Relaxed surfaces of Pt5TaSi (P4/mmm)

Miller indices refer to the conventional cell with roughly a = 4.0 Å, c = 6.9 Å. A slab's termination, or an adsorbate's site, needn't be the most stable one. Unless it was free, the lattice is the bulk crystal's, which may come from another functional.

A (001) slab (20 Pt, 4 Si and 4 Ta atoms), relaxed in RPBE:
28
Lattice="5.6828 0 0 0 5.6828 0 0 0 28.8749" pbc="T T F"
Si 0 0 7.681
Pt 1.436 1.436 9.014
Pt 4.247 1.436 9.014
Pt 1.436 4.247 9.014
Pt 4.247 4.247 9.014
Ta 2.841 0 10.88
Ta 0 2.841 10.88
Pt 0 0 11.012
Pt 2.841 2.841 10.963
Pt 1.422 1.422 12.953
Pt 4.26 1.422 12.953
Pt 1.422 4.26 12.953
Pt 4.26 4.26 12.953
Si 0 0 14.438
Si 2.841 2.841 14.437
Pt 1.419 1.419 15.922
Pt 4.264 1.419 15.922
Pt 1.419 4.264 15.922
Pt 4.264 4.264 15.922
Pt 0 0 17.912
Pt 2.841 2.841 17.863
Ta 2.841 0 17.995
Ta 0 2.841 17.995
Pt 1.405 1.405 19.861
Pt 4.277 1.405 19.861
Pt 1.405 4.277 19.861
Pt 4.277 4.277 19.861
Si 2.841 2.841 21.194

A (001) slab with H added as an adsorbate (1 H, 20 Pt, 4 Si and 4 Ta atoms), relaxed in RPBE with the first 23 atoms held:
29
Lattice="5.6828 0 0 0 5.6828 0 0 0 28.8749" pbc="T T F"
Si 0 0 6.431
Pt 1.436 1.436 7.764
Pt 4.247 1.436 7.764
Pt 1.436 4.247 7.764
Pt 4.247 4.247 7.764
Ta 2.841 0 9.63
Ta 0 2.841 9.63
Pt 2.841 2.841 9.713
Pt 0 0 9.762
Pt 1.422 1.422 11.703
Pt 4.26 1.422 11.703
Pt 1.422 4.26 11.703
Pt 4.26 4.26 11.703
Si 0 0 13.188
Si 2.841 2.841 13.187
Pt 1.419 1.419 14.672
Pt 4.264 1.419 14.672
Pt 1.419 4.264 14.672
Pt 4.264 4.264 14.672
Pt 2.841 2.841 16.613
Pt 0 0 16.662
Ta 2.841 0 16.745
Ta 0 2.841 16.745
Pt 1.407 1.407 18.615
Pt 4.276 1.407 18.615
Pt 1.407 4.276 18.615
Pt 4.276 4.276 18.615
Si 2.842 2.841 19.955
H 2.84 2.841 21.453

A (001) slab with H added as an adsorbate (1 H, 20 Pt, 4 Si and 4 Ta atoms), relaxed in RPBE with the first 23 atoms held:
29
Lattice="5.6828 0 0 0 5.6828 0 0 0 28.8749" pbc="T T F"
Si 0 0 6.431
Pt 1.436 1.436 7.764
Pt 4.247 1.436 7.764
Pt 1.436 4.247 7.764
Pt 4.247 4.247 7.764
Ta 2.841 0 9.63
Ta 0 2.841 9.63
Pt 2.841 2.841 9.713
Pt 0 0 9.762
Pt 1.422 1.422 11.703
Pt 4.26 1.422 11.703
Pt 1.422 4.26 11.703
Pt 4.26 4.26 11.703
Si 0 0 13.188
Si 2.841 2.841 13.187
Pt 1.419 1.419 14.672
Pt 4.264 1.419 14.672
Pt 1.419 4.264 14.672
Pt 4.264 4.264 14.672
Pt 2.841 2.841 16.613
Pt 0 0 16.662
Ta 2.841 0 16.745
Ta 0 2.841 16.745
Pt 1.395 1.423 18.611
Pt 1.395 4.26 18.611
Pt 4.234 1.422 18.67
Pt 4.234 4.26 18.67
H 4.59 0 19.667
Si 2.787 2.841 20.057

A (001) slab with CO added as an adsorbate (1 C, 1 O, 20 Pt, 4 Si and 4 Ta atoms), relaxed in RPBE with the first 23 atoms held:
30
Lattice="5.6828 0 0 0 5.6828 0 0 0 28.8749" pbc="T T F"
Si 0 0 6.431
Pt 1.436 1.436 7.764
Pt 4.247 1.436 7.764
Pt 1.436 4.247 7.764
Pt 4.247 4.247 7.764
Ta 2.841 0 9.63
Ta 0 2.841 9.63
Pt 2.841 2.841 9.713
Pt 0 0 9.762
Pt 1.422 1.422 11.703
Pt 4.26 1.422 11.703
Pt 1.422 4.26 11.703
Pt 4.26 4.26 11.703
Si 0 0 13.188
Si 2.841 2.841 13.187
Pt 1.419 1.419 14.672
Pt 4.264 1.419 14.672
Pt 1.419 4.264 14.672
Pt 4.264 4.264 14.672
Pt 2.841 2.841 16.613
Pt 0 0 16.662
Ta 2.841 0 16.745
Ta 0 2.841 16.745
Pt 1.426 4.289 18.604
Pt 4.257 4.289 18.604
Pt 1.413 1.463 18.741
Pt 4.27 1.462 18.741
Si 2.842 2.975 20.132
C 0 0.995 20.202
O 0 0.707 21.341

A (001) slab with CO added as an adsorbate (1 C, 1 O, 20 Pt, 4 Si and 4 Ta atoms), relaxed in RPBE with the first 23 atoms held:
30
Lattice="5.6828 0 0 0 5.6828 0 0 0 28.8749" pbc="T T F"
Si 0 0 6.431
Pt 1.436 1.436 7.764
Pt 4.247 1.436 7.764
Pt 1.436 4.247 7.764
Pt 4.247 4.247 7.764
Ta 2.841 0 9.63
Ta 0 2.841 9.63
Pt 2.841 2.841 9.713
Pt 0 0 9.762
Pt 1.422 1.422 11.703
Pt 4.26 1.422 11.703
Pt 1.422 4.26 11.703
Pt 4.26 4.26 11.703
Si 0 0 13.188
Si 2.841 2.841 13.187
Pt 1.419 1.419 14.672
Pt 4.264 1.419 14.672
Pt 1.419 4.264 14.672
Pt 4.264 4.264 14.672
Pt 2.841 2.841 16.613
Pt 0 0 16.662
Ta 2.841 0 16.745
Ta 0 2.841 16.745
Pt 1.396 1.395 18.617
Pt 4.287 1.396 18.616
Pt 1.395 4.287 18.618
Pt 4.287 4.287 18.617
Si 2.84 2.842 19.854
C 2.86 2.834 21.699
O 2.88 2.83 22.859
